Relaxed point defects in Ga2AsP (P-4m2)

Each is one defect in a periodic cell, named by the atoms that it adds and removes. Nearby atoms may have rearranged, and its site needn't be the most stable one. Unless it was free, the lattice is the bulk crystal's, which may come from another functional.

One P vacancy (As12Ga24P11, charge +3), relaxed in r2SCAN+rVV10:
47
Lattice="-3.9161 -7.8322 -5.5414 3.9161 -7.8322 5.5414 -7.8322 3.9161 5.5414" pbc="T T T"
P -5.949 -5.879 -2.747
Ga -5.901 -7.867 -1.459
Ga -5.893 -3.888 -1.486
Ga -1.981 -11.786 -1.446
Ga -1.951 -8.273 -1.153
Ga -1.97 -3.476 -1.137
As -3.958 -7.816 -0.004
As -7.85 -3.954 -0.009
As -3.979 -3.936 0.012
Ga -0.45 -13.697 1.136
Ga -7.379 -1.955 1.15
Ga -3.937 -9.801 1.427
Ga -7.768 -5.9 1.432
Ga -3.877 -1.942 1.437
Ga -0.038 -9.774 1.464
Ga -3.878 -5.885 1.456
Ga -0.021 -5.874 1.463
Ga -0.012 -1.959 1.462
P -5.888 -9.786 2.747
P -9.76 -5.933 2.719
P -1.986 -9.765 2.766
P -5.843 -5.893 2.769
P -1.951 -5.87 2.781
P -5.807 -1.96 2.825
P -1.946 -1.98 2.776
Ga -5.872 -11.711 4.066
Ga -5.862 -7.862 4.07
Ga -1.95 -7.818 4.099
Ga 1.932 -7.796 4.101
Ga -5.832 -3.961 4.093
Ga -1.958 -3.924 4.116
Ga -5.847 0.04 4.096
As -7.809 -7.777 5.522
As -3.931 -7.787 5.539
As -0.008 -7.831 5.545
As -7.777 -3.898 5.543
As -3.907 -3.912 5.544
As -0.003 -3.912 5.537
As -3.911 -0.003 5.54
As -7.812 3.877 5.523
As -7.787 -0.011 5.552
Ga -0.06 -5.865 6.949
Ga -3.888 -5.842 6.981
Ga -3.925 -1.958 6.955
P -1.968 -5.855 8.325
P -5.876 -5.824 8.272
P -5.871 -1.959 8.294

One P vacancy (As12Ga24P11, charge -3), loosely relaxed in r2SCAN+rVV10:
47
Lattice="-3.9161 -7.8322 -5.5414 3.9161 -7.8322 5.5414 -7.8322 3.9161 5.5414" pbc="T T T"
Ga -3.513 -5.733 -3.848
P -5.819 -5.868 -2.829
Ga -1.683 -7.079 -1.764
Ga -1.934 -11.62 -1.477
Ga -2.134 -4.439 -1.536
Ga -5.886 -3.947 -1.462
Ga -5.831 -7.79 -1.441
As -3.764 -7.736 -0.148
As -7.831 -3.97 -0.056
As 0.005 -15.542 0.049
As -0.031 -11.754 0.001
As -3.905 -11.721 -0.025
As 0.001 -7.798 0.003
As -3.959 -3.885 0.031
As -0.073 -3.915 -0.028
Ga -3.887 -9.704 1.345
Ga 0.03 -9.775 1.408
Ga -7.868 -5.903 1.409
Ga -3.968 -5.877 1.407
Ga 0.038 -5.853 1.436
Ga 0.032 -1.914 1.383
Ga -3.945 -1.935 1.463
Ga -8.172 -2.234 1.662
P -5.846 -9.784 2.742
P 1.935 -9.962 2.833
P -1.96 -9.79 2.75
P -5.894 -5.885 2.784
P -1.98 -5.896 2.772
P 1.973 -5.858 2.793
P -9.786 -5.663 2.773
P -5.919 -1.984 2.755
P -1.95 -1.943 2.764
Ga -5.905 -11.777 4.094
Ga -2.024 -7.869 4.147
Ga 1.984 -7.89 4.125
Ga -5.893 -7.835 4.134
Ga -5.864 -3.906 4.13
Ga -1.96 -3.92 4.089
Ga -5.914 -0.048 4.116
As -0.015 -7.82 5.538
As -3.907 -0.046 5.525
As -3.901 -3.989 5.565
As -3.984 -8.009 5.652
Ga -3.966 -5.984 6.996
Ga 0.023 -5.851 6.98
Ga -3.911 -1.995 6.973
P -1.972 -5.91 8.297

One P vacancy (As12Ga24P11, charge +1), loosely relaxed in r2SCAN+rVV10:
47
Lattice="-3.9161 -7.8322 -5.5414 3.9161 -7.8322 5.5414 -7.8322 3.9161 5.5414" pbc="T T T"
P -5.881 -5.859 -2.726
Ga -1.963 -7.85 -1.479
Ga -1.966 -3.916 -1.497
Ga -1.958 -11.764 -1.415
Ga -5.892 -7.843 -1.435
Ga -5.887 -3.882 -1.415
As -3.914 -7.808 -0.037
As -11.714 -3.916 0.021
As -7.857 -3.911 0.036
As -3.913 -3.939 -0.024
Ga -0.041 -13.687 1.446
Ga -3.896 -9.784 1.411
Ga -0.016 -9.767 1.428
Ga -7.824 -5.891 1.42
Ga -3.915 -5.878 1.429
Ga -0.008 -5.878 1.434
Ga -3.911 -1.961 1.405
Ga -0.042 -1.976 1.421
Ga -7.841 -1.955 1.481
P -9.8 -5.889 2.725
P -5.857 -9.775 2.76
P -1.96 -9.779 2.773
P -5.87 -5.875 2.763
P -1.967 -5.887 2.778
P -5.869 -1.97 2.792
P -1.975 -1.969 2.774
Ga -5.857 -11.74 4.088
Ga -5.855 -7.824 4.094
Ga -1.958 -7.843 4.121
Ga 1.96 -7.815 4.134
Ga -5.857 -3.93 4.106
Ga -1.964 -3.926 4.098
Ga -5.862 0.002 4.104
As 0.002 -7.826 5.549
As -7.835 -3.899 5.501
As -3.907 -3.912 5.541
As -0.001 -3.913 5.535
As -7.845 -0.022 5.501
As -3.918 -0.009 5.545
As -7.798 -7.809 5.55
As -3.931 -7.834 5.578
Ga -3.888 -5.855 6.966
Ga 0.009 -5.864 6.962
Ga -3.902 -1.96 6.972
P -5.86 -5.86 8.27
P -1.938 -5.869 8.317
P -5.866 -1.96 8.3

One P vacancy (As12Ga24P11, charge -1), relaxed in r2SCAN+rVV10:
47
Lattice="-3.9161 -7.8322 -5.5414 3.9161 -7.8322 5.5414 -7.8322 3.9161 5.5414" pbc="T T T"
P -5.91 -5.83 -2.74
Ga -1.655 -7.623 -1.857
Ga -2.301 -4.097 -1.807
Ga -1.948 -11.711 -1.458
Ga -5.819 -7.823 -1.462
Ga -5.943 -3.889 -1.395
As -3.722 -7.751 -0.212
As -0.188 -3.955 -0.193
As -3.909 -11.726 -0.024
As -0.018 -11.691 0.016
As -7.857 -3.97 0.049
As -3.956 -3.896 -0.006
As 0.05 -15.46 0.153
Ga -3.858 -9.709 1.336
Ga -0.04 -1.955 1.306
Ga 0.003 -9.7 1.411
Ga -7.807 -5.982 1.395
Ga -3.914 -5.897 1.373
Ga -0.019 -5.845 1.38
Ga -3.91 -1.942 1.426
Ga 0.168 -13.373 1.811
Ga -8.026 -2.278 1.829
P -9.806 -5.885 2.655
P -1.944 -1.964 2.741
P -5.82 -9.769 2.756
P -1.961 -9.772 2.772
P 1.942 -9.742 2.789
P -5.842 -5.924 2.773
P -1.979 -5.918 2.778
P -5.838 -2.009 2.798
Ga -5.889 -11.728 4.143
Ga -5.786 -3.954 4.129
Ga -1.946 -3.931 4.07
Ga -5.904 -0.046 4.12
Ga -2.037 -7.877 4.194
Ga -5.853 -7.848 4.168
Ga 1.989 -7.754 4.192
As -7.797 -3.884 5.48
As -3.882 -0.089 5.508
As -0.021 -7.793 5.569
As -3.853 -3.993 5.574
As -3.993 -8.031 5.757
Ga -3.925 -5.951 7.013
Ga -0.022 -5.827 6.997
Ga -3.883 -2.006 6.986
P -5.877 -1.933 8.282
P -1.973 -5.876 8.36

One P vacancy (As12Ga24P11, charge -2, atomic moments summing to 0.6 μB), relaxed in r2SCAN+rVV10:
47
Lattice="-3.9161 -7.8322 -5.5414 3.9161 -7.8322 5.5414 -7.8322 3.9161 5.5414" pbc="T T T"
P -5.862 -5.842 -2.787
Ga -1.653 -7.486 -1.83
Ga -2.217 -4.239 -1.734
Ga -1.936 -11.682 -1.457
Ga -5.823 -7.803 -1.463
Ga -5.913 -3.918 -1.422
As -3.736 -7.732 -0.193
As -0.149 -3.931 -0.117
As -3.908 -11.718 -0.021
As -0.021 -11.724 0.018
As -7.846 -3.971 0.004
As -3.945 -3.875 0.005
As 0.017 -15.498 0.099
Ga -3.865 -9.697 1.339
Ga -0.012 -1.939 1.334
Ga 0.013 -9.732 1.409
Ga -7.827 -5.953 1.395
Ga -3.928 -5.87 1.378
Ga 0.004 -5.835 1.407
Ga -3.941 -1.935 1.446
Ga 0.301 -13.475 1.767
Ga -8.105 -2.271 1.773
P -9.794 -5.814 2.705
P -1.952 -1.952 2.749
P -5.828 -9.771 2.751
P -1.961 -9.777 2.768
P 1.932 -9.817 2.807
P -5.858 -5.906 2.773
P -1.982 -5.909 2.781
P -5.89 -1.99 2.787
Ga -5.902 -11.749 4.125
Ga -5.816 -3.931 4.124
Ga -1.951 -3.922 4.078
Ga -5.916 -0.041 4.13
Ga -2.037 -7.874 4.185
Ga -5.874 -7.838 4.156
Ga 1.979 -7.811 4.154
As -7.802 -3.878 5.515
As -3.888 -0.072 5.51
As -0.022 -7.798 5.561
As -3.873 -3.988 5.57
As -4.002 -8.028 5.727
Ga -3.949 -5.96 7.008
Ga -0.005 -5.832 6.997
Ga -3.894 -1.998 6.982
P -1.976 -5.889 8.335
P -5.87 -1.933 8.305

One P vacancy (As12Ga24P11, charge -4, atomic moments summing to 0.6 μB), relaxed in r2SCAN+rVV10:
47
Lattice="-3.9161 -7.8322 -5.5414 3.9161 -7.8322 5.5414 -7.8322 3.9161 5.5414" pbc="T T T"
Ga -3.46 -5.848 -3.762
P -5.824 -5.879 -2.812
P -1.957 -9.649 -2.747
Ga -1.87 -7.106 -1.869
Ga -2.024 -4.416 -1.661
Ga -1.915 -11.667 -1.457
Ga -5.835 -7.801 -1.427
Ga -5.887 -3.958 -1.43
As -3.798 -7.782 -0.096
As -0.074 -7.804 -0.057
As -0.008 -15.574 0.05
As -0.01 -11.816 0.049
As -3.904 -11.737 -0.005
As -7.828 -3.892 0.006
As -3.894 -3.901 -0.014
As -0.06 -3.919 -0.034
Ga 0.028 -9.772 1.379
Ga -3.909 -9.723 1.389
Ga -7.874 -5.864 1.421
Ga -3.959 -5.873 1.395
Ga 0.036 -5.875 1.397
Ga 0.05 -1.945 1.389
Ga -3.945 -1.973 1.453
Ga -8.237 -2.073 1.734
P -5.916 -1.966 2.745
P 1.942 -9.909 2.797
P -5.861 -9.793 2.775
P -1.953 -9.802 2.757
P -5.891 -5.873 2.781
P -1.964 -5.885 2.754
P 1.962 -5.876 2.785
P -1.942 -1.948 2.761
Ga -5.893 -11.779 4.138
Ga -2 -7.851 4.12
Ga 1.992 -7.897 4.106
Ga -5.892 -7.82 4.146
Ga -5.897 -3.888 4.121
Ga -1.95 -3.917 4.086
Ga -5.901 -0.042 4.117
As -0.004 -7.836 5.537
As -3.909 -3.948 5.548
As -3.906 -0.016 5.538
As -3.945 -7.95 5.609
Ga -3.955 -5.94 6.973
Ga 0.024 -5.872 6.996
Ga -3.912 -1.971 6.982
P -1.971 -5.896 8.307

One As vacancy (As11Ga24P12, charge +3), relaxed in r2SCAN+rVV10:
47
Lattice="-3.9161 -7.8322 -5.5414 3.9161 -7.8322 5.5414 -7.8322 3.9161 5.5414" pbc="T T T"
P -5.923 -5.881 -2.728
Ga -1.985 -11.765 -1.409
Ga -5.856 -7.838 -1.394
Ga -1.973 -7.832 -1.395
Ga -5.898 -3.889 -1.399
Ga -2.005 -3.893 -1.399
As -3.928 -11.733 0
As -3.913 -7.821 0.017
As -3.94 -3.931 0.027
As -7.869 -3.917 0.07
Ga -3.888 -9.777 1.417
Ga -0.029 -9.8 1.411
Ga -7.813 -5.922 1.434
Ga -0.026 -5.876 1.404
Ga -3.935 -1.989 1.438
Ga -7.821 -1.91 1.433
Ga -3.921 -5.883 1.456
Ga -0.009 -13.354 1.72
Ga 0 -2.296 1.701
P -5.881 -9.76 2.741
P -1.956 -9.799 2.777
P -9.75 -5.867 2.799
P -5.877 -5.877 2.778
P -1.951 -5.873 2.764
P -9.756 -1.958 2.809
P -5.881 -1.955 2.776
P -1.992 -1.946 2.797
Ga -5.539 -11.747 3.845
Ga 1.624 -7.833 3.827
Ga -5.822 -7.824 4.098
Ga -1.941 -7.831 4.082
Ga -5.884 -3.918 4.088
Ga -1.97 -3.944 4.115
Ga -5.83 -0.008 4.094
As -7.816 -7.861 5.49
As -3.886 -7.825 5.532
As -7.825 -3.922 5.531
As -3.932 -3.912 5.518
As -7.821 0.02 5.487
As -3.91 -0.01 5.539
As 0.024 -7.843 5.575
Ga -3.911 -5.855 6.919
Ga 0.012 -5.848 6.937
Ga -3.909 -1.977 6.929
P -5.86 -5.916 8.269
P -1.97 -5.904 8.28
P -5.858 -1.921 8.274

One As vacancy (As11Ga24P12, charge -3), loosely relaxed in r2SCAN+rVV10:
47
Lattice="-3.9161 -7.8322 -5.5414 3.9161 -7.8322 5.5414 -7.8322 3.9161 5.5414" pbc="T T T"
Ga -4.119 -6.434 -4.259
P -5.929 -5.863 -2.752
P -2.03 -5.901 -2.821
Ga -5.925 -7.833 -1.451
Ga -1.956 -3.905 -1.497
Ga -1.907 -11.707 -1.44
Ga -1.918 -7.807 -1.423
Ga -5.946 -3.913 -1.409
As -7.969 -3.935 -0.053
As -3.906 -11.751 -0.006
As -3.934 -7.856 0.006
As 0.023 -7.812 0.037
As -3.933 -3.911 -0.015
As -0.029 -3.709 0.014
As 0.008 -11.931 0.079
Ga 0.284 -1.278 1.151
Ga -3.907 -5.878 1.421
Ga -7.804 -5.843 1.432
Ga 0.031 -5.752 1.419
Ga -7.874 -2.013 1.422
Ga -3.879 -1.92 1.418
Ga -3.979 -9.826 1.484
Ga 0.037 -9.846 1.47
P -5.877 -2.009 2.746
P -1.85 -1.873 2.656
P -1.966 -9.787 2.776
P 1.981 -9.693 2.83
P -5.852 -5.93 2.785
P -9.735 -5.831 2.788
P -1.942 -5.845 2.761
P 1.953 -5.833 2.779
P -5.941 -9.938 2.867
Ga -1.922 -3.829 4.038
Ga -5.906 -7.929 4.111
Ga -1.887 -7.814 4.12
Ga -5.862 -3.95 4.108
Ga -5.936 -0.044 4.083
Ga 2.483 -7.648 4.349
Ga -6.409 -12.014 4.367
As -3.903 -7.863 5.516
As 0.141 -7.823 5.481
As -3.884 -3.907 5.527
As -3.95 -0.002 5.545
Ga -3.943 -5.908 6.963
Ga -0.04 -5.912 6.971
Ga -3.926 -1.941 6.997
P -1.988 -5.934 8.287

One As vacancy (As11Ga24P12, charge +1), loosely relaxed in r2SCAN+rVV10:
47
Lattice="-3.9161 -7.8322 -5.5414 3.9161 -7.8322 5.5414 -7.8322 3.9161 5.5414" pbc="T T T"
Ga -3.91 -6.285 -4.149
P -1.975 -9.755 -2.762
P -5.854 -5.918 -2.762
P -1.97 -5.901 -2.765
Ga -1.957 -11.727 -1.422
Ga -5.913 -7.837 -1.393
Ga -1.931 -7.831 -1.399
Ga -5.843 -3.94 -1.448
Ga -1.971 -3.936 -1.411
As 0 -11.951 0.021
As -3.914 -11.745 0.004
As -3.924 -7.826 0.013
As 0.016 -7.833 0.038
As -3.924 -3.926 0.032
As -0.023 -3.702 0.035
As -7.805 -3.93 0.054
Ga -0.018 -9.877 1.414
Ga -3.892 -9.788 1.421
Ga -0.026 -5.784 1.411
Ga -0.004 -1.496 1.382
Ga -7.846 -5.898 1.484
Ga -3.938 -5.888 1.455
Ga -3.92 -1.98 1.479
Ga -7.841 -1.942 1.464
P -5.88 -9.772 2.764
P -1.95 -9.807 2.781
P -5.888 -5.885 2.809
P -1.958 -5.864 2.77
P -5.887 -1.953 2.8
P -1.948 -1.907 2.767
Ga -5.593 -11.755 3.928
Ga 1.666 -7.835 3.888
Ga -5.879 -7.837 4.14
Ga -1.951 -7.83 4.084
Ga -5.884 -3.919 4.119
Ga -1.928 -3.892 4.075
Ga -5.906 -0.008 4.148
As -3.895 -7.839 5.547
As -3.897 -3.903 5.514
As -0.001 -7.841 5.588
As -3.941 0.004 5.572
Ga -3.897 -5.855 6.931
Ga 0.045 -5.85 6.981
Ga -3.914 -1.972 6.95
P -5.86 -5.92 8.28
P -1.958 -5.91 8.302
P -5.87 -1.916 8.288

One As vacancy (As11Ga24P12, charge -1), relaxed in r2SCAN+rVV10:
47
Lattice="-3.9161 -7.8322 -5.5414 3.9161 -7.8322 5.5414 -7.8322 3.9161 5.5414" pbc="T T T"
Ga -3.898 -6.389 -4.001
P -1.95 -9.764 -2.698
P -5.893 -5.893 -2.732
P -1.932 -5.882 -2.695
Ga -1.886 -11.769 -1.405
Ga -5.946 -7.819 -1.381
Ga -1.896 -7.825 -1.353
Ga -6.03 -3.924 -1.407
Ga -1.992 -3.895 -1.387
As -8.156 -3.915 -0.076
As -3.874 -11.762 0.005
As -3.931 -7.829 0.019
As -4.013 -3.906 0.026
As 0.051 -7.833 0.073
As -0.033 -3.652 0.089
Ga 0.032 -9.909 1.446
Ga -3.905 -9.802 1.435
Ga -7.903 -5.822 1.418
Ga 0.037 -5.766 1.449
Ga -7.887 -1.981 1.396
Ga -3.907 -1.911 1.429
Ga -3.937 -5.873 1.457
Ga 0.001 -1.398 1.523
P -5.907 -9.801 2.717
P -5.913 -1.945 2.737
P -1.936 -9.812 2.775
P -5.922 -5.874 2.763
P -1.932 -5.86 2.767
P -1.976 -1.916 2.805
Ga -6.441 -11.774 3.995
Ga 2.551 -7.856 4.03
Ga -5.878 -7.871 4.075
Ga -1.772 -7.837 4.088
Ga -5.877 -3.905 4.086
Ga -1.92 -3.902 4.105
Ga -5.985 0.028 4.076
As -3.831 -7.878 5.444
As 0.318 -7.84 5.463
As -3.908 -3.912 5.515
As -4.01 0.048 5.521
As -7.77 -8.093 5.614
Ga -3.915 -5.947 6.878
Ga -3.927 -1.906 6.906
Ga 0.034 -5.917 6.951
P -1.986 -5.903 8.23
P -5.821 -5.913 8.289
P -5.82 -1.943 8.305

One As vacancy (As11Ga24P12, charge -2, atomic moments summing to 0.6 μB), relaxed in r2SCAN+rVV10:
47
Lattice="-3.9161 -7.8322 -5.5414 3.9161 -7.8322 5.5414 -7.8322 3.9161 5.5414" pbc="T T T"
Ga -3.931 -6.435 -4.081
P -5.894 -5.895 -2.757
P -1.942 -9.759 -2.728
P -1.948 -5.891 -2.74
Ga -1.903 -11.766 -1.436
Ga -5.941 -7.818 -1.4
Ga -1.896 -7.824 -1.385
Ga -5.968 -3.929 -1.417
Ga -1.966 -3.893 -1.43
As -8.044 -3.918 -0.08
As -3.885 -11.763 -0.007
As -3.924 -7.839 0.003
As -3.965 -3.906 0.013
As 0.032 -12.01 0.06
As 0.041 -7.834 0.06
As -0.023 -3.64 0.064
Ga -3.933 -9.81 1.441
Ga -3.925 -5.876 1.438
Ga -7.866 -5.815 1.421
Ga 0.039 -5.757 1.44
Ga -7.864 -1.996 1.398
Ga -3.914 -1.906 1.423
Ga 0.031 -1.348 1.429
Ga 0.037 -9.906 1.45
P -5.907 -9.842 2.76
P -1.95 -9.81 2.762
P -5.897 -5.887 2.771
P -1.939 -5.86 2.761
P -5.9 -1.949 2.754
P -1.952 -1.902 2.764
Ga -5.894 -7.89 4.081
Ga -1.846 -7.839 4.1
Ga -5.874 -3.913 4.093
Ga -1.925 -3.885 4.084
Ga -5.954 0.039 4.08
Ga -6.417 -11.805 4.168
Ga 2.505 -7.827 4.197
As -3.879 -7.869 5.475
As 0.202 -7.841 5.456
As -3.901 -3.908 5.518
As -3.985 0.038 5.54
Ga -3.915 -5.927 6.915
Ga 0.003 -5.926 6.947
Ga -3.925 -1.921 6.943
P -5.834 -5.869 8.307
P -1.974 -5.878 8.257
P -5.844 -1.962 8.312

One As vacancy (As11Ga24P12, charge -4, atomic moments summing to 0.6 μB), relaxed in r2SCAN+rVV10:
47
Lattice="-3.9161 -7.8322 -5.5414 3.9161 -7.8322 5.5414 -7.8322 3.9161 5.5414" pbc="T T T"
P -5.885 -5.872 -2.8
P -2.018 -5.903 -2.83
Ga -1.913 -11.709 -1.467
Ga -5.916 -7.824 -1.47
Ga -1.922 -7.823 -1.462
Ga -1.928 -3.937 -1.488
Ga -5.929 -3.939 -1.429
As -7.942 -3.927 -0.063
As -3.92 -7.845 -0.014
As 0.008 -7.83 0.029
As -3.92 -3.909 -0.019
As -0.017 -3.774 0.031
As -0.001 -11.882 0.055
Ga 0.127 -1.311 1.065
Ga -0.114 -14.266 1.161
Ga -3.904 -5.872 1.415
Ga -7.829 -5.829 1.433
Ga 0.053 -5.795 1.433
Ga -7.864 -2.014 1.424
Ga -3.891 -1.92 1.423
Ga -3.969 -9.804 1.466
Ga 0.051 -9.849 1.463
P -9.795 -5.84 2.741
P -1.885 -1.905 2.686
P -5.911 -9.882 2.845
P -1.96 -9.79 2.77
P 1.977 -9.724 2.845
P -5.855 -5.898 2.779
P -1.941 -5.861 2.767
P 1.965 -5.888 2.821
P -5.874 -1.984 2.755
Ga -5.908 -7.888 4.106
Ga -1.904 -7.827 4.135
Ga -5.866 -3.928 4.116
Ga -1.944 -3.846 4.06
Ga -5.924 -0.013 4.096
Ga -6.435 -11.885 4.439
Ga 2.519 -7.752 4.455
As -3.914 -7.852 5.532
As 0.113 -7.825 5.49
As 0.009 -3.918 5.534
As -3.933 0.006 5.55
As -3.896 -3.915 5.552
Ga -3.934 -5.906 7.002
Ga -0.046 -5.912 6.986
Ga -3.925 -1.936 7.013
P -1.982 -5.879 8.336

One Ga vacancy (As12Ga23P12, charge -3), relaxed in r2SCAN+rVV10:
47
Lattice="-3.9161 -7.8322 -5.5414 3.9161 -7.8322 5.5414 -7.8322 3.9161 5.5414" pbc="T T T"
P -5.778 -5.874 -2.885
P -2.073 -5.878 -2.885
P -1.975 -9.773 -2.768
Ga -5.898 -7.744 -1.502
Ga -1.931 -7.744 -1.502
Ga -5.919 -4.006 -1.493
Ga -1.932 -4.009 -1.509
Ga -1.84 -11.711 -1.384
As -3.915 -3.913 -0.053
As -3.891 -11.764 -0.006
As -7.828 -7.837 0.011
As -3.915 -7.835 -0.036
As -0.004 -7.845 0.016
As -7.851 -3.889 -0.004
As -0.009 -3.908 0.012
As 0.001 -11.981 0.149
As -0.004 -15.426 0.158
Ga -0.001 -9.894 1.347
Ga 0.015 -1.856 1.342
Ga -3.93 -9.791 1.425
Ga -3.914 -5.867 1.394
Ga 0.037 -5.873 1.44
Ga -7.855 -5.848 1.431
Ga -3.894 -1.961 1.404
Ga -7.89 -1.961 1.5
P -5.876 -9.798 2.796
P -1.954 -9.811 2.757
P 1.93 -9.81 2.77
P -5.866 -5.877 2.758
P -1.952 -5.878 2.764
P 1.964 -5.88 2.82
P -5.849 -1.959 2.757
P -1.934 -1.942 2.756
Ga -1.959 -7.856 4.105
Ga -5.886 -3.915 4.101
Ga -1.938 -3.898 4.097
Ga -5.884 0 4.11
Ga -5.989 -11.776 4.175
Ga 2.075 -7.877 4.163
Ga -5.987 -7.817 4.159
As -3.936 -7.855 5.527
As 0.02 -7.82 5.524
As -3.911 -3.921 5.543
Ga -3.946 -5.902 6.98
Ga 0.036 -5.88 7.039
Ga -3.924 -1.958 7.004
P -1.979 -5.876 8.306

One Ga vacancy (As12Ga23P12, charge -2, atomic moments summing to 0.6 μB), loosely relaxed in r2SCAN+rVV10:
47
Lattice="-3.9161 -7.8322 -5.5414 3.9161 -7.8322 5.5414 -7.8322 3.9161 5.5414" pbc="T T T"
P -5.759 -5.869 -2.895
P -2.075 -5.879 -2.892
P -1.958 -9.78 -2.754
Ga -1.949 -7.75 -1.488
Ga -5.89 -7.743 -1.497
Ga -5.909 -4.008 -1.484
Ga -1.947 -4.008 -1.489
Ga -1.909 -11.756 -1.404
As -0.009 -7.878 0.005
As -7.825 -7.826 0
As -3.921 -7.828 -0.029
As -7.834 -3.9 0.007
As -3.925 -3.925 -0.029
As -0.01 -3.879 0.007
As 0.004 -15.394 0.096
As 0.007 -11.995 0.081
Ga 0.003 -9.91 1.431
Ga -3.908 -9.79 1.402
Ga -7.85 -5.859 1.429
Ga -3.926 -5.877 1.412
Ga 0.009 -5.875 1.434
Ga -3.912 -1.964 1.403
Ga 0.002 -1.835 1.419
Ga -7.876 -1.963 1.501
P -5.858 -9.794 2.756
P -1.964 -9.813 2.771
P 1.964 -9.808 2.788
P -5.883 -5.881 2.775
P -1.961 -5.879 2.763
P -5.858 -1.962 2.773
P -1.962 -1.938 2.767
Ga -5.927 -11.739 4.145
Ga -5.919 -7.85 4.13
Ga -1.955 -7.846 4.105
Ga 2.013 -7.834 4.143
Ga -5.88 -3.918 4.107
Ga -1.943 -3.906 4.094
Ga -5.878 0 4.115
As -3.917 -7.854 5.541
As 0 -7.814 5.543
As -3.909 -3.921 5.537
As 0.003 -3.939 5.541
Ga -3.925 -5.892 6.97
Ga -3.91 -1.955 6.971
Ga 0.034 -5.874 7.055
P -1.982 -5.869 8.328
P -5.873 -1.964 8.308

One interstitial P atom (As12Ga24P13, charge +1), loosely relaxed in r2SCAN+rVV10:
49
Lattice="-3.9161 -7.8322 -5.5414 3.9161 -7.8322 5.5414 -7.8322 3.9161 5.5414" pbc="T T T"
P -5.835 -5.876 -2.805
Ga -1.946 -8.13 -1.574
Ga -1.948 -11.84 -1.453
Ga -5.849 -7.834 -1.474
Ga -5.975 -3.905 -1.533
Ga -2.486 -3.343 -1.303
P -1.663 -5.387 -0.972
As -3.878 -7.808 -0.084
As -7.872 -3.99 -0.069
As -3.907 -11.721 -0.04
As -4.265 -3.711 0.185
Ga -3.874 -5.832 1.34
Ga -7.671 -2.03 1.309
Ga 0.037 -13.722 1.416
Ga -3.919 -9.753 1.374
Ga -0.031 -9.803 1.357
Ga -7.801 -5.939 1.378
Ga -0.096 -1.993 1.374
Ga 0.063 -5.972 1.451
Ga -3.976 -1.781 1.546
P -9.814 -6.105 2.627
P -9.63 -2.297 2.58
P -5.864 -9.8 2.731
P -1.967 -9.776 2.715
P -5.847 -5.903 2.716
P -1.937 -5.876 2.715
P -1.974 -1.966 2.761
P -5.891 -1.944 2.832
Ga -5.912 -11.749 4.061
Ga -5.865 -7.849 4.058
Ga -1.959 -7.823 4.06
Ga 1.948 -7.788 4.114
Ga -5.849 -3.97 4.077
Ga -1.952 -3.943 4.073
Ga -5.83 0.022 4.071
As -7.802 -7.864 5.513
As -3.905 -7.865 5.505
As -0.016 -7.776 5.528
As -7.835 -3.977 5.457
As -3.9 -3.97 5.518
As -7.775 -0.117 5.486
As -3.879 -0.053 5.499
As -7.836 3.891 5.526
Ga -3.868 -5.931 6.946
Ga 0.026 -5.82 6.944
Ga -3.891 -2.006 6.933
P -5.889 -5.725 8.214
P -1.935 -5.876 8.29
P -5.825 -2.001 8.295

One interstitial P atom (As12Ga24P13, charge +3), loosely relaxed in r2SCAN+rVV10:
49
Lattice="-3.9161 -7.8322 -5.5414 3.9161 -7.8322 5.5414 -7.8322 3.9161 5.5414" pbc="T T T"
P -5.786 -5.873 -2.785
Ga -1.912 -11.763 -1.506
Ga -1.805 -7.956 -1.501
Ga -5.939 -7.94 -1.473
Ga -5.938 -3.813 -1.465
Ga -1.807 -3.796 -1.5
P -3.854 -5.88 -1.371
As -3.843 -11.746 -0.037
As -3.867 -7.865 -0.048
As -7.842 -3.928 -0.013
As -3.872 -3.886 -0.045
Ga 0.031 -13.704 1.23
Ga 0.036 -9.799 1.38
Ga -7.773 -5.89 1.391
Ga 0.038 -5.884 1.403
Ga 0.048 -1.95 1.366
Ga -7.715 -1.948 1.357
Ga -3.894 -9.924 1.519
Ga -3.874 -1.831 1.517
Ga -3.872 -5.871 1.553
P -5.863 -9.777 2.749
P -1.899 -9.747 2.732
P -9.749 -5.923 2.682
P -9.787 -1.96 2.742
P -1.881 -2.016 2.722
P -5.857 -5.869 2.764
P -1.888 -5.882 2.773
P -5.841 -1.967 2.773
Ga 1.989 -7.821 4.041
Ga -5.846 -11.743 4.051
Ga -5.828 -7.833 4.079
Ga -1.938 -7.829 4.108
Ga -5.815 -3.922 4.097
Ga -1.918 -3.936 4.1
Ga -5.837 0.012 4.071
As -7.803 -7.798 5.467
As -3.891 -7.817 5.526
As 0.057 -7.838 5.509
As -7.764 -3.917 5.526
As -3.863 -3.909 5.51
As -7.765 -0.014 5.527
As -3.91 -0.014 5.528
Ga -3.871 -5.852 6.929
Ga -0.036 -5.875 6.917
Ga -3.893 -1.974 6.942
P -5.84 -5.827 8.23
P -1.931 -5.873 8.289
P -5.846 -1.961 8.269
As -3.892 -3.942 11.005
